Relaxed structures: amorphous SiO2/HfO2 with an oxide layer of 75% In and 25% Zr

Each slab has the added oxide between SiO2 below and HfO2 above. Learned potentials melted, quenched and relaxed it. DFT then relaxed only its middle, for up to 12 steps.

A slab (Hf24In6O109Si24Zr2), relaxed in r2SCAN:
165
Lattice="10.5 0 0 0 10.5 0 0 0 29" pbc="T T F"
O 2.17 0.05 5.319
O 4.675 0.869 5.344
O 9.89 1.242 5.278
O 7.197 1.579 5.521
O 4.207 8.718 5.681
O 5.341 3.475 5.799
Si 3.661 10.243 5.949
Si 0.76 0.581 5.971
Si 5.706 1.906 6.064
O 4.379 6.017 6.058
O 2.787 3.875 6.161
Si 8.631 1.666 6.271
Si 4.265 4.461 6.513
Si 4.683 7.5 6.671
O 0.191 9.733 6.678
O 0.354 4.46 6.829
O 1.183 1.843 6.897
O 8.65 3.185 6.861
O 6.298 7.531 6.933
Si 1.56 3.396 7.108
O 8.454 5.859 7.235
O 8.646 0.603 7.514
Si 9.352 4.511 7.464
O 3.704 10.429 7.574
O 5.608 1.663 7.681
Si 7.62 7.162 7.819
O 8.622 8.437 7.816
Si 9.533 9.768 7.821
O 3.813 7.754 8.027
O 4.452 4.374 8.137
Si 4.726 0.668 8.604
O 2.054 3.38 8.653
O 9.582 4.357 9.06
Si 3.562 3.412 9.246
O 6.964 6.763 9.241
O 10.143 9.967 9.3
O 2.1 9.119 9.394
O 3.956 1.836 9.453
Si 3.173 7.893 9.461
O 5.731 10.363 9.615
O 2.304 6.544 9.787
Si 0.759 9.331 10.25
Si 9.393 4.738 10.597
O 4.245 8.18 10.578
O 3.474 3.91 10.825
Si 7.312 7.096 10.789
O 0.283 7.878 10.815
O 7.573 8.712 10.759
Si 6.762 10.133 10.903
O 7.932 0.784 10.966
O 0.391 5.187 10.996
Si 1.214 6.556 10.968
O 8.505 6.011 11.059
O 8.892 3.366 11.259
O 1.09 10.294 11.496
Si 8.033 2.143 11.867
O 6.253 6.839 11.985
O 6.509 2.589 12.116
O 2.68 1.745 12.254
Si 3.003 3.329 12.274
O 5.966 10.08 12.339
O 1.946 6.589 12.438
In 4.606 8.528 12.486
Si 1.918 0.396 12.73
O 1.638 3.977 12.911
O 8.859 1.865 13.29
O 3.08 9.942 13.395
O 4.11 3.646 13.466
Si 1.357 5.478 13.476
O 10.276 5.809 13.668
In 6.179 5.823 13.812
O 4.416 6.977 13.811
O 0.793 0.672 13.891
In 5.722 2.272 13.917
Si 9.707 0.833 14.276
O 7.111 4.108 14.357
O 8.91 9.952 14.395
O 7.886 7.008 14.576
O 2.206 5.503 14.873
Si 9.431 6.486 14.903
In 7.367 9.017 15.281
O 4.194 1.735 15.383
O 10.216 7.763 15.46
In 3.362 10.328 15.546
O 6.841 1.707 15.639
In 3.294 3.704 15.573
Zr 3.583 6.976 15.627
O 9.791 1.746 15.656
Zr 8.319 3.315 15.722
O 5.283 8.624 15.703
O 4.865 5.226 15.802
O 2.352 8.543 15.788
O 9.398 5.169 15.912
O 1.843 0.212 17.062
O 1.748 3.437 17.099
Hf 0.671 8.52 17.069
O 1.786 6.556 17.247
O 7.144 9.931 17.197
Hf 5.711 1.651 17.337
O 7.024 3.678 17.261
O 4.455 3.307 17.546
O 6.851 6.899 17.495
O 9.888 10.178 17.549
O 4.465 10.446 17.48
Hf 0.292 1.522 17.619
O 9.599 3.312 17.581
O 4.308 6.968 17.616
Hf 0.298 5.138 17.763
Hf 5.638 5.214 17.828
O 9.877 6.968 17.841
Hf 5.636 8.619 17.894
O 7.053 1.577 18.813
O 1.813 8.656 18.837
Hf 2.946 3.317 19.008
Hf 2.82 6.851 19.041
Hf 8.351 10.23 18.964
Hf 2.956 10.457 18.981
O 1.708 1.667 19.134
Hf 8.168 3.367 19.066
Hf 8.259 6.929 19.061
O 1.729 5.031 19.252
O 7.029 5.09 19.32
O 9.533 1.548 19.399
O 4.274 5.133 19.412
O 9.541 5.05 19.444
O 7.002 8.64 19.36
O 4.239 1.609 19.463
O 4.257 8.698 19.475
O 9.466 8.636 19.587
O 3.111 3.359 21.136
O 8.362 3.353 21.132
O 3.104 6.869 21.14
O 8.356 6.863 21.133
O 3.102 10.366 21.137
O 8.352 10.364 21.13
O 0.389 3.361 21.324
O 5.639 3.361 21.324
O 0.382 6.863 21.331
O 5.631 6.864 21.334
O 0.38 10.364 21.331
O 5.63 10.362 21.332
Hf 4.518 1.613 21.619
Hf 9.768 1.613 21.616
Hf 4.522 5.11 21.62
Hf 9.773 5.109 21.615
Hf 4.515 8.614 21.625
Hf 9.767 8.614 21.617
Hf 1.855 3.361 22.718
Hf 7.106 3.358 22.715
Hf 1.853 6.863 22.722
Hf 7.106 6.861 22.717
Hf 1.851 10.364 22.721
Hf 7.103 10.361 22.717
O 0.704 1.616 23.146
O 3.146 1.613 23.093
O 5.956 1.614 23.145
O 8.396 1.608 23.09
O 0.709 5.11 23.144
O 3.15 5.112 23.089
O 5.961 5.109 23.145
O 8.4 5.107 23.083
O 0.704 8.613 23.144
O 3.144 8.618 23.097
O 5.956 8.612 23.147
O 8.396 8.613 23.087

A slab (Hf24In6O109Si24Zr2), relaxed in r2SCAN:
165
Lattice="10.5 0 0 0 10.5 0 0 0 29" pbc="T T F"
O 2.688 8.373 5.156
O 5.634 8.903 5.195
O 8.114 7.74 5.253
O 8.917 5.226 5.488
O 0.233 7.231 5.477
O 9.83 2.774 5.7
O 2.514 5.866 5.825
O 7.098 3.295 5.904
Si 9.237 6.753 5.915
Si 4.132 8.754 5.857
O 1.936 1.716 5.976
Si 1.753 7.309 6.003
Si 7.04 8.724 5.999
O 4.945 4.82 6.146
O 4.581 2.198 6.165
Si 8.638 3.799 6.201
O 7.721 10.191 6.219
Si 0.407 1.832 6.527
O 3.812 10.216 6.465
O 10.269 0.332 6.572
Si 5.612 3.394 6.569
Si 3.354 1.25 6.677
Si 3.883 5.871 6.721
O 4.424 7.41 6.745
Si 8.854 0.055 7.331
O 9.16 6.843 7.538
O 6.888 8.104 7.521
O 1.863 7.658 7.622
O 8.757 3.938 7.828
O 0.353 2.418 8.066
O 3.043 1.366 8.245
O 8.46 1.379 8.181
O 5.71 3.415 8.174
O 3.432 5.638 8.276
Si 8.254 7.881 8.393
O 9.001 9.326 8.376
Si 9.342 2.672 8.659
Si 2.546 6.866 8.9
Si 5.594 3.269 9.729
O 3.461 7.942 9.724
Si 3.305 1.421 9.831
O 1.33 6.437 9.826
O 7.997 7.308 9.864
O 4.028 2.886 10.087
O 4.075 0.037 10.161
O 9.34 2.773 10.257
O 6.03 4.717 10.275
O 6.433 2.111 10.477
Si 3.521 9.125 10.815
O 2.155 1.581 11.004
Si 0.962 5.89 11.315
O 9.805 5.881 11.28
Si 8.591 6.955 11.345
O 1.736 4.464 11.387
O 2.026 9.515 11.369
O 10.313 0.599 11.623
Si 9.537 2.073 11.704
Si 6.157 5.029 11.848
Si 1.422 0.401 11.933
O 4.557 8.724 11.98
Si 6.366 1.913 12.127
O 7.304 6.169 12.122
O 9.025 8.295 12.086
O 8.095 1.555 12.339
Zr 3.311 3.674 12.33
O 4.664 5.17 12.418
O 6.188 0.251 12.523
O 1.527 6.846 12.476
O 4.851 2.345 12.59
O 6.912 3.721 12.58
O 10.287 3 12.726
In 8.247 9.928 12.947
Si 5.334 9.46 13.209
O 1.7 0.632 13.485
O 6.629 8.608 13.716
O 2.402 3.831 14.075
In 7.932 4.782 14.085
O 9.938 5.389 14.177
O 4.338 9.852 14.368
In 1.423 6.591 14.459
Hf 0.322 3.581 14.584
O 8.505 10.109 14.992
Si 1.696 0.749 15.159
O 8.848 3.365 15.314
O 7.838 6.424 15.309
O 3.282 6.532 15.407
O 0.394 1.731 15.459
O 3.039 1.488 15.642
O 0.066 7.488 15.716
Hf 7.511 8.368 15.683
O 1.369 9.838 15.851
In 3.271 4.363 15.991
O 5.382 4.39 15.951
O 0.981 4.907 16.031
In 4.697 0.333 16.158
In 8.754 1.406 16.234
O 5.772 8.588 16.434
Zr 9.606 5.908 16.535
O 6.52 1.137 16.686
Hf 3.937 7.746 16.894
Hf 0.269 8.873 17.236
O 8.763 8.022 17.276
O 3.671 9.734 17.638
O 9.594 0.049 17.659
Hf 6.006 4.937 17.689
O 2.067 7.599 17.685
O 2.985 3.47 17.767
O 7.872 5.713 17.788
O 8.312 2.72 17.881
O 4.733 6.401 18.032
Hf 6.617 1.744 18.643
O 0.245 4.07 18.604
O 10.373 6.632 18.59
O 5.717 3.427 18.869
O 5.586 0.244 19.315
Hf 1.948 3.324 19.339
O 0.52 9.053 19.294
Hf 8.596 6.924 19.38
Hf 9.266 3.3 19.571
Hf 1.687 7.077 19.553
Hf 3.747 10.34 19.616
Hf 9.723 0.023 19.723
O 0.209 1.783 19.771
O 2.859 1.552 20.028
O 2.335 5.226 20.048
O 8.095 1.494 20.084
O 2.939 8.538 20.139
O 8.289 8.753 20.071
O 8.283 5.073 20.16
O 4.156 3.379 21.757
O 9.407 3.371 21.759
O 4.162 6.871 21.757
O 9.411 6.874 21.756
O 4.161 10.369 21.76
O 9.41 10.371 21.759
O 1.637 6.874 21.949
O 1.631 3.372 21.954
O 6.881 3.373 21.953
O 6.886 6.874 21.956
O 1.634 10.373 21.954
O 6.884 10.372 21.951
Hf 2.747 1.623 22.243
Hf 7.998 1.623 22.243
Hf 2.75 5.124 22.241
Hf 7.998 5.123 22.242
Hf 2.753 8.624 22.243
Hf 8.003 8.623 22.244
Hf 0.161 3.371 23.343
Hf 5.411 3.373 23.34
Hf 0.168 6.872 23.338
Hf 5.415 6.872 23.343
Hf 0.165 10.37 23.343
Hf 5.418 10.371 23.341
O 4.121 1.628 23.712
O 9.37 1.623 23.716
O 4.118 5.126 23.717
O 9.371 5.126 23.713
O 4.126 8.622 23.717
O 9.377 8.624 23.716
O 1.311 1.621 23.77
O 6.561 1.621 23.766
O 1.312 5.123 23.764
O 6.56 5.121 23.767
O 1.318 8.621 23.766
O 6.567 8.624 23.768

A slab (Hf24In6O109Si24Zr2), relaxed in r2SCAN:
165
Lattice="10.5 0 0 0 10.5 0 0 0 29" pbc="T T F"
O 8.064 9.692 5.14
O 6.904 7.275 5.381
O 8.141 2.042 5.581
O 1.143 9.414 5.645
O 1.685 6.778 5.651
O 9.667 7.594 5.656
O 4.306 6.373 5.778
Si 8.178 8.204 5.845
O 1.596 1.596 5.959
O 2.412 4.269 6.019
Si 8.206 0.493 6.135
Si 0.683 7.931 6.179
O 10.346 3.455 6.334
Si 2.838 5.842 6.305
Si 5.647 7.048 6.434
Si 0.858 0.258 6.527
O 9.749 0.4 6.649
Si 1.409 3.101 6.592
Si 8.802 3.103 6.658
O 8.108 4.556 6.833
O 6.993 0.261 7.23
O 5.395 8.51 7.163
O 7.948 8.412 7.466
O 6.148 6.028 7.582
O 0.767 7.976 7.809
O 2.857 6.079 7.899
Si 6.639 9.309 7.898
O 1.36 10.481 8.05
O 8.52 2.298 8.055
O 1.627 2.932 8.179
Si 7.375 5.182 8.15
O 8.69 5.726 8.943
Si 0.899 9.18 8.9
O 6.852 3.969 9.084
Si 7.358 2.452 9.194
O 5.923 1.622 9.318
Si 2.565 6.696 9.377
O 6.386 9.321 9.469
Si 1.973 3.782 9.603
O 2.003 8.221 9.741
O 1.63 5.405 9.844
O 3.586 3.724 9.931
O 10.153 9.538 9.853
O 4.06 6.78 10.014
O 6.827 6.572 10.265
Si 8.371 6.089 10.483
O 7.685 2.107 10.787
O 1.19 3.086 10.884
O 9.442 7.208 10.867
Si 6.084 1.637 10.971
Si 5.356 6.679 10.95
Si 6.469 9.31 11.091
Si 9.534 8.777 11.163
Si 4.225 3.98 11.427
O 8.031 9.275 11.497
O 5.878 0.202 11.647
O 8.444 4.947 11.622
O 5.121 2.669 11.745
O 5.172 5.271 11.72
O 5.572 8.104 11.726
Si 1.42 3.737 12.396
O 2.944 4.263 12.381
O 10.495 8.982 12.419
O 0.351 4.925 12.655
Si 9.271 4.917 13.036
O 1.327 2.727 13.681
O 8.962 3.481 13.807
O 8.865 6.256 13.882
O 4.524 9.551 14.088
O 8.928 0.086 14.312
O 4.852 6.751 14.282
Hf 10.09 1.75 14.361
Zr 10.414 9.102 14.376
O 4.435 3.947 14.501
O 1.013 0.295 14.629
Si 5.048 8.269 14.892
Si 5.021 5.33 15.07
O 1.614 8.374 15.239
In 2.922 10.136 15.292
O 6.633 8.388 15.377
O 6.581 5.212 15.482
O 6.585 1.769 15.565
O 1.572 4.914 15.627
Zr 2.854 3.497 15.689
Hf 8.122 6.666 15.708
In 7.765 3.365 15.793
In 7.312 10.427 15.815
O 9.34 8.294 15.909
O 9.656 2.017 16.18
O 9.089 4.999 16.238
O 4.052 8.326 16.211
O 3.324 1.416 16.31
O 4.045 5.4 16.4
In 2.127 6.749 16.352
O 8.284 10.414 17.711
O 2.974 3.501 17.81
O 8.311 6.821 17.845
O 0.435 6.678 17.911
O 5.692 10.433 17.878
O 8.18 3.269 17.953
O 0.341 10.416 18.036
In 9.621 8.619 18.062
Hf 4.28 1.487 18.195
Hf 9.569 1.599 18.247
O 0.265 3.35 18.16
O 5.45 3.294 18.151
Hf 9.503 5.012 18.224
O 5.687 6.674 18.154
In 4.586 8.52 18.209
O 3.054 6.984 18.333
Hf 4.355 5.081 18.488
O 3.183 10.017 18.491
Hf 1.707 3.341 19.547
Hf 6.997 10.332 19.515
O 2.864 1.676 19.635
Hf 6.914 3.262 19.582
Hf 1.568 6.667 19.639
Hf 7.075 6.848 19.58
Hf 1.612 10.444 19.586
O 8.123 5.056 19.724
O 8.196 8.624 19.679
O 8.156 1.522 19.753
O 2.873 5.015 19.885
O 5.607 1.504 20.012
O 0.357 1.6 20.023
O 0.317 5.096 20.032
O 0.733 8.548 19.988
O 5.635 5.016 20.096
O 5.654 8.602 20.054
O 1.553 3.316 21.71
O 6.808 3.313 21.718
O 1.557 6.812 21.71
O 6.808 6.806 21.715
O 1.553 10.309 21.709
O 6.802 10.316 21.717
O 4.278 3.312 21.903
O 9.529 3.316 21.914
O 4.281 6.812 21.911
O 9.529 6.816 21.907
O 4.277 10.315 21.912
O 9.523 10.312 21.901
Hf 0.138 1.562 22.19
Hf 5.393 1.565 22.201
Hf 0.144 5.066 22.195
Hf 5.395 5.061 22.198
Hf 0.142 8.566 22.192
Hf 5.391 8.564 22.198
Hf 2.805 3.312 23.294
Hf 8.056 3.313 23.305
Hf 2.805 6.811 23.297
Hf 8.058 6.813 23.299
Hf 2.802 10.312 23.296
Hf 8.056 10.312 23.298
O 1.506 1.562 23.662
O 3.947 1.567 23.722
O 6.759 1.567 23.677
O 9.201 1.558 23.718
O 1.507 5.068 23.672
O 3.949 5.058 23.717
O 6.76 5.062 23.676
O 9.203 5.068 23.723
O 1.51 8.564 23.667
O 3.951 8.562 23.722
O 6.762 8.562 23.668
O 9.204 8.565 23.72

A slab (Hf24In6O109Si24Zr2), relaxed in r2SCAN:
165
Lattice="10.5 0 0 0 10.5 0 0 0 29" pbc="T T F"
O 3.106 8.949 5.155
O 0.48 10.253 5.184
O 5.95 8.423 5.306
O 4.925 0.256 5.636
O 8.492 9.428 5.743
Si 4.584 9.181 5.833
O 8.967 1.576 5.885
Si 1.683 9.349 5.878
O 7.892 6.78 5.981
Si 9.61 0.079 6.063
Si 7.364 8.308 6.151
O 0.907 7.991 6.272
O 6.48 2.259 6.399
O 8.209 4.13 6.575
O 10.202 5.732 6.694
Si 5.309 1.259 6.84
Si 8.014 2.541 6.807
Si 8.597 5.654 6.925
O 3.987 2.076 7.208
O 2.145 10.183 7.19
Si 0.682 6.831 7.35
O 4.511 8.769 7.427
O 10.131 0.107 7.62
O 2.105 6.207 7.722
O 7.072 8.589 7.734
O 5.833 0.377 8.103
Si 1.116 0.447 8.183
O 1.533 2.036 8.168
O 8.243 2.182 8.379
Si 3.064 2.583 8.406
Si 5.747 9.278 8.373
O 3.358 4.165 8.474
O 8.265 6.064 8.475
O 0.012 7.313 8.755
Si 2.675 5.5 9.041
Si 9.183 6.811 9.552
O 1.316 10.316 9.678
O 1.383 4.849 9.826
O 3.518 1.947 9.855
Si 8.42 1.906 9.967
O 3.437 6.493 10.045
O 5.714 9.116 9.959
O 9.933 1.39 10.171
O 7.368 0.75 10.321
O 8.33 7.935 10.323
O 9.62 5.826 10.768
Si 0.35 0.284 10.885
Si 6.294 10.246 10.989
O 8.367 3.094 11.108
Si 0.58 5.23 11.159
Si 4.276 1.969 11.298
O 5.362 3.196 11.281
O 5.056 0.565 11.546
O 9.923 9.592 11.453
Si 3.095 6.41 11.651
Si 8.6 8.746 11.699
O 6.09 5.651 11.889
O 1.466 6.383 11.886
O 0.257 3.923 12.04
O 7.204 9.458 12.091
O 1.074 0.841 12.198
O 3.585 4.958 12.152
Si 5.127 4.431 12.308
Si 9.274 3.384 12.448
O 3.765 7.617 12.429
O 3.415 2.204 12.619
In 7.572 6.22 13.042
O 8.956 7.761 12.958
O 9.508 2.046 13.38
O 8.583 4.441 13.455
Si 0.41 1.142 13.666
O 5.242 3.991 13.887
Si 3.748 7.919 14.046
O 4.755 9.159 14.143
O 2.128 8 14.391
In 0.018 8.341 14.376
O 10.304 10.34 14.372
O 1.422 1.997 14.555
Zr 3.327 2.583 14.583
O 4.217 6.588 14.896
O 7.063 0.757 15.111
O 7.187 6.198 15.063
O 0.159 6.401 15.19
O 4.108 1.159 15.543
In 8.338 2.169 15.583
Hf 5.451 5.136 15.616
Hf 5.52 10.213 15.613
In 8.98 5.263 15.664
O 9.929 3.437 16.049
O 3.669 4.087 16.027
O 7.004 3.768 16.18
Zr 1.892 7.141 16.367
O 3.413 8.559 16.481
O 6.543 8.753 16.544
O 0.388 8.477 16.579
O 1.496 5.42 17.713
O 5.475 5.361 17.762
O 8.571 2.278 17.881
O 8.757 5.039 17.886
O 5.176 0.034 17.954
O 1.652 2.712 18.026
Hf 10.364 3.576 18.084
In 3.407 3.826 18.098
O 5.216 2.748 18.153
Hf 3.438 9.366 18.249
O 1.665 10.472 18.163
Hf 6.968 3.676 18.277
O 8.7 9.896 18.266
Hf 0.102 9.137 18.442
Hf 6.731 9.062 18.416
O 2.06 7.862 18.552
O 4.822 8.11 19.048
O 7.155 7.373 19.333
O 10.332 7.494 19.542
Hf 8.641 1.033 19.603
Hf 1.53 6.229 19.589
In 8.752 6.172 19.636
Hf 5.364 6.292 19.562
Hf 1.692 1.349 19.654
Hf 5.152 1.332 19.652
O 10.31 2.272 19.686
O 7.007 2.284 19.84
O 3.413 2.427 19.891
O 3.448 5.347 19.858
O 0.033 4.879 19.991
O 6.893 4.914 20.039
O 6.858 10.314 20.1
O 10.475 10.323 20.141
O 3.458 10.387 20.102
O 1.69 0.953 21.738
O 5.191 0.953 21.742
O 8.691 0.954 21.742
O 1.692 6.205 21.747
O 5.191 6.201 21.745
O 8.695 6.205 21.744
O 1.695 3.677 21.937
O 5.194 3.674 21.938
O 8.694 3.678 21.942
O 1.694 8.926 21.94
O 5.195 8.924 21.936
O 8.693 8.926 21.938
Hf 3.444 4.791 22.227
Hf 6.944 4.789 22.227
Hf 10.444 4.793 22.229
Hf 3.445 10.038 22.222
Hf 6.945 10.04 22.225
Hf 10.443 10.04 22.223
Hf 1.694 2.202 23.324
Hf 5.193 2.202 23.328
Hf 8.694 2.202 23.328
Hf 1.693 7.455 23.332
Hf 5.193 7.453 23.328
Hf 8.693 7.454 23.329
O 3.443 0.907 23.693
O 6.944 0.906 23.699
O 10.443 0.907 23.695
O 3.445 6.157 23.7
O 6.944 6.158 23.698
O 10.443 6.159 23.703
O 3.443 3.348 23.752
O 6.942 3.348 23.754
O 10.446 3.348 23.752
O 3.445 8.6 23.753
O 6.942 8.599 23.753
O 10.443 8.601 23.752

A slab (Hf24In6O109Si24Zr2), relaxed in r2SCAN:
165
Lattice="10.5 0 0 0 10.5 0 0 0 29" pbc="T T F"
O 5.563 3.87 5.175
O 8.309 4.967 5.189
O 2.836 3.386 5.409
O 0.028 6.51 5.448
O 0.514 9.245 5.564
O 0.252 3.848 5.672
O 1.137 1.319 5.867
Si 7.028 4.199 5.877
Si 9.777 5.136 5.911
O 6.629 0.207 6.069
O 9.182 0.542 6.088
O 7.637 2.713 6.085
Si 1.472 2.885 6.145
Si 4.324 3.213 6.051
O 4.456 1.588 6.179
O 4.326 9.26 6.228
Si 0.607 7.782 6.278
Si 0.201 0.11 6.399
Si 5.103 0.162 6.621
Si 7.81 1.194 6.585
O 2.194 7.564 6.597
O 6.644 5.121 7.172
Si 3.623 8.075 7.167
O 4.559 6.758 7.381
O 4.365 4.037 7.473
O 9.522 5.233 7.498
O 10.154 7.907 7.602
O 1.792 2.909 7.737
Si 5.218 5.362 7.94
O 0.399 10.289 8.021
O 5.194 0.178 8.229
O 7.838 1.337 8.186
O 3.38 8.829 8.593
Si 10.381 8.952 8.834
Si 9.08 5.048 9.013
Si 1.456 3.798 9.082
O 2.5 5.042 9.123
O 8.098 3.773 9.231
Si 4.82 9.429 9.267
O 6.207 8.456 9.416
O 8.846 9.055 9.393
Si 8.111 2.179 9.544
O 0.025 4.416 9.508
O 5.057 5.524 9.55
O 8.298 6.419 9.521
Si 7.749 7.964 9.912
O 0.916 8.447 9.935
Si 3.558 5.603 10.199
O 9.479 1.657 10.303
O 1.865 2.796 10.299
O 6.925 2.006 10.65
O 4.27 9.84 10.727
O 3.033 6.985 10.78
O 4.172 1.884 11.18
Si 1.502 7.556 11.184
Si 3.006 2.943 11.399
O 3.619 4.505 11.457
O 0.507 6.336 11.491
O 7.81 8.067 11.514
Si 4.319 0.417 11.927
Si 9.773 1.883 11.902
Si 6.828 1.627 12.212
O 9.781 3.417 12.224
O 5.885 0.314 12.418
O 1.78 8.528 12.423
O 8.383 1.171 12.618
O 0.354 1.01 12.761
O 2.388 2.966 12.895
In 10.126 5.213 13.005
Si 8.141 7.772 13.065
O 3.298 0.502 13.157
O 6.324 2.646 13.343
O 8.455 6.258 13.391
In 3.205 4.742 13.705
O 9.427 8.685 13.652
O 6.751 8.264 13.786
O 1.495 5.929 14.045
In 1.099 8.13 14.245
In 9.341 0.142 14.268
Zr 1.844 1.433 14.312
O 4.58 5.649 14.796
O 1.672 9.976 15.046
In 6.147 1.541 15.071
Si 6.341 9.126 15.061
O 5.001 10.066 15.139
O 9.981 4.377 15.202
O 2.28 3.613 15.342
O 7.483 10.306 15.255
O 10.395 1.552 15.356
Hf 0.995 5.393 15.993
O 3.138 7.885 16.01
O 0.341 7.347 16.094
O 5.15 2.902 16.217
O 2.896 1.335 16.253
O 6.177 8.011 16.288
O 7.678 2.346 16.375
Hf 4.48 6.514 16.492
Zr 3.237 9.804 16.47
Hf 9.588 2.933 16.641
Hf 3.352 3.099 17.076
O 2.748 5.313 17.311
O 0.518 4.141 17.508
O 5.417 5.035 17.657
Hf 6.559 3.289 17.831
O 8.361 4.333 17.835
O 5.048 10.107 17.835
In 10.493 8.442 17.87
O 1.627 9.805 17.894
O 8.518 9.341 18.006
O 9.969 1.558 18.347
Hf 6.513 8.594 18.27
O 4.754 7.465 18.506
O 4.697 2.525 18.645
O 2.079 2.665 18.836
O 10.382 6.607 18.822
O 7.083 1.728 19.069
Hf 1.516 4.69 19.184
O 7.2 6.963 19.192
Hf 8.639 0.44 19.321
Hf 1.47 0.742 19.352
Hf 8.7 5.561 19.376
Hf 5.144 0.79 19.455
Hf 5.225 5.816 19.515
O 3.289 0.025 19.89
O 6.796 4.515 19.928
O 3.422 4.886 19.932
O 6.734 9.843 19.91
O 10.253 4.345 20.041
O 10.394 9.989 19.951
O 1.583 0.627 21.575
O 5.088 0.625 21.574
O 8.586 0.629 21.575
O 1.592 5.878 21.588
O 5.091 5.877 21.588
O 8.594 5.882 21.595
O 5.09 3.35 21.777
O 1.587 3.351 21.78
O 8.589 3.354 21.783
O 1.592 8.598 21.772
O 5.09 8.596 21.773
O 8.591 8.6 21.781
Hf 3.339 4.466 22.069
Hf 6.839 4.468 22.074
Hf 10.34 4.468 22.076
Hf 3.341 9.714 22.055
Hf 6.839 9.713 22.059
Hf 10.341 9.716 22.057
Hf 1.586 1.876 23.163
Hf 5.088 1.876 23.162
Hf 8.587 1.876 23.164
Hf 1.593 7.131 23.17
Hf 5.09 7.129 23.171
Hf 8.593 7.133 23.177
O 3.338 0.583 23.526
O 6.836 0.581 23.531
O 10.335 0.581 23.532
O 3.343 5.834 23.543
O 6.841 5.834 23.549
O 3.337 3.023 23.592
O 6.836 3.023 23.596
O 10.337 3.022 23.598
O 10.348 5.835 23.552
O 3.341 8.279 23.591
O 6.839 8.277 23.592
O 10.345 8.279 23.59

A slab (Hf24In6O109Si24Zr2), relaxed in r2SCAN:
165
Lattice="10.5 0 0 0 10.5 0 0 0 29" pbc="T T F"
O 8.124 0.929 5.181
O 7.974 6.078 5.325
O 9.106 3.44 5.382
O 7.489 8.835 5.398
O 5.513 0.102 5.494
O 0.269 1.223 5.453
Si 9.298 1.867 5.819
Si 7.098 10.354 5.843
O 2.879 0.58 5.993
O 4.642 2.486 6.086
Si 8.251 4.642 6.104
O 5.643 7.14 6.118
Si 7.268 7.373 6.079
O 6.774 4.021 6.303
O 4.247 4.987 6.34
O 1.047 9.253 6.258
Si 1.318 0.357 6.374
Si 4.408 0.924 6.378
O 2.831 7.26 6.437
Si 5.257 3.793 6.772
Si 4.265 6.544 6.761
Si 1.547 7.996 7.164
O 9.171 1.807 7.439
O 0.276 7.023 7.447
O 7.22 0.104 7.455
O 9.016 5.047 7.493
O 8.074 7.434 7.512
O 1.049 0.831 7.911
O 4.71 0.629 7.968
Si 9.333 6.546 8.067
O 5.75 8.758 8.271
O 5.366 3.629 8.385
O 4.401 6.579 8.383
Si 6.03 10.327 8.509
Si 10.263 1.562 8.592
O 2.059 8.61 8.572
O 2.837 3.448 8.945
O 0.206 3.032 9.136
Si 5.174 7.609 9.319
Si 4.335 3.47 9.606
O 9.598 6.659 9.645
O 9.718 0.624 9.783
Si 1.53 3.443 9.945
O 6.373 0.231 10.041
O 6.269 6.705 10.129
Si 2.517 8.813 10.069
O 4.012 8.203 10.31
O 4.354 2.05 10.417
O 2.689 10.38 10.384
O 4.614 4.663 10.669
O 1.341 4.814 10.783
O 1.258 8.123 10.824
Si 10.235 7.519 10.868
O 1.816 2.282 11.033
O 9.258 8.784 11.041
Si 3.083 1.281 11.068
Si 9.566 10.385 11.225
Si 5.819 5.59 11.28
Si 6.628 0.281 11.669
O 8.21 0.419 11.924
O 6.9 4.617 11.967
O 10.285 6.468 12.117
O 0.287 0.122 12.188
Si 1.117 5.517 12.229
O 6.003 9.329 12.164
O 5.197 6.61 12.38
O 2.368 6.503 12.543
O 3.32 0.968 12.637
O 6.065 1.555 12.554
Si 5.439 8.076 13.039
O 1.017 4.522 13.495
O 3.902 8.465 13.507
In 1.649 0.143 13.629
In 6.964 3.349 13.573
Si 2.668 7.45 13.805
O 1.416 8.496 14.109
In 4.774 0.938 14.187
O 6.315 7.672 14.331
O 8.462 2.623 14.758
O 6.225 10.251 14.843
O 3.09 6.363 15.003
O 3.082 0.224 15.167
O 0.502 0.923 15.214
O 6.965 4.867 15.265
In 10.185 8.57 15.321
O 5.458 2.56 15.435
Hf 1.591 4.656 15.415
In 5.211 6.121 15.574
O 0.388 6.482 15.714
O 2.37 2.924 15.809
O 8.792 10.045 15.839
O 8.495 7.372 15.917
Hf 6.982 8.936 15.905
Hf 9.275 1.525 16.114
O 10.307 3.862 16.367
Hf 8.903 5.454 16.38
Zr 2.091 1.127 16.613
O 5.372 7.845 16.693
O 0.862 9.198 17.012
Zr 6.168 3.27 17.111
O 4.841 4.96 17.445
O 2.157 5.287 17.379
Hf 1.25 7.212 17.522
O 7.794 1.853 17.63
O 7.545 4.893 17.735
O 0.086 1.301 17.764
O 6.551 9.756 17.796
O 3.532 10.422 17.845
O 10.112 5.906 18.007
O 3.041 7.516 18.328
Hf 4.739 8.746 18.342
In 0.998 3.743 18.378
O 2.465 2.307 18.456
O 5.405 1.989 18.757
Hf 0.148 10.126 18.959
Hf 6.989 0.636 19.141
Hf 3.686 5.645 19.054
O 0.447 8.075 19.182
O 5.214 7.102 19.414
O 8.008 7.436 19.389
Hf 3.629 1.069 19.479
Hf 6.824 5.818 19.471
O 8.79 10.275 19.745
Hf 9.693 6.653 19.805
O 1.831 4.862 19.908
O 5.202 10.108 19.925
O 1.816 10.377 19.921
O 5.221 4.619 19.981
O 8.662 4.903 20.043
O 3.464 0.798 21.592
O 6.964 0.798 21.595
O 10.464 0.791 21.596
O 3.465 6.049 21.597
O 10.468 6.04 21.6
O 6.964 6.05 21.6
O 3.465 3.523 21.793
O 6.968 3.524 21.788
O 10.466 3.515 21.79
O 3.466 8.771 21.795
O 6.964 8.771 21.793
O 10.465 8.764 21.781
Hf 1.715 4.636 22.082
Hf 5.216 4.64 22.078
Hf 8.718 4.638 22.081
Hf 1.714 9.885 22.074
Hf 5.214 9.888 22.08
Hf 8.716 9.887 22.075
Hf 3.464 2.05 23.178
Hf 10.464 2.047 23.181
Hf 6.965 2.054 23.177
Hf 3.464 7.3 23.184
Hf 6.964 7.303 23.184
Hf 10.465 7.302 23.179
O 1.713 0.755 23.546
O 5.212 0.76 23.549
O 8.714 0.757 23.548
O 1.713 3.197 23.61
O 5.217 3.2 23.602
O 8.715 3.199 23.607
O 1.717 6.007 23.554
O 5.213 6.009 23.552
O 8.715 6.009 23.553
O 1.71 8.45 23.605
O 5.215 8.451 23.612
O 8.718 8.452 23.604
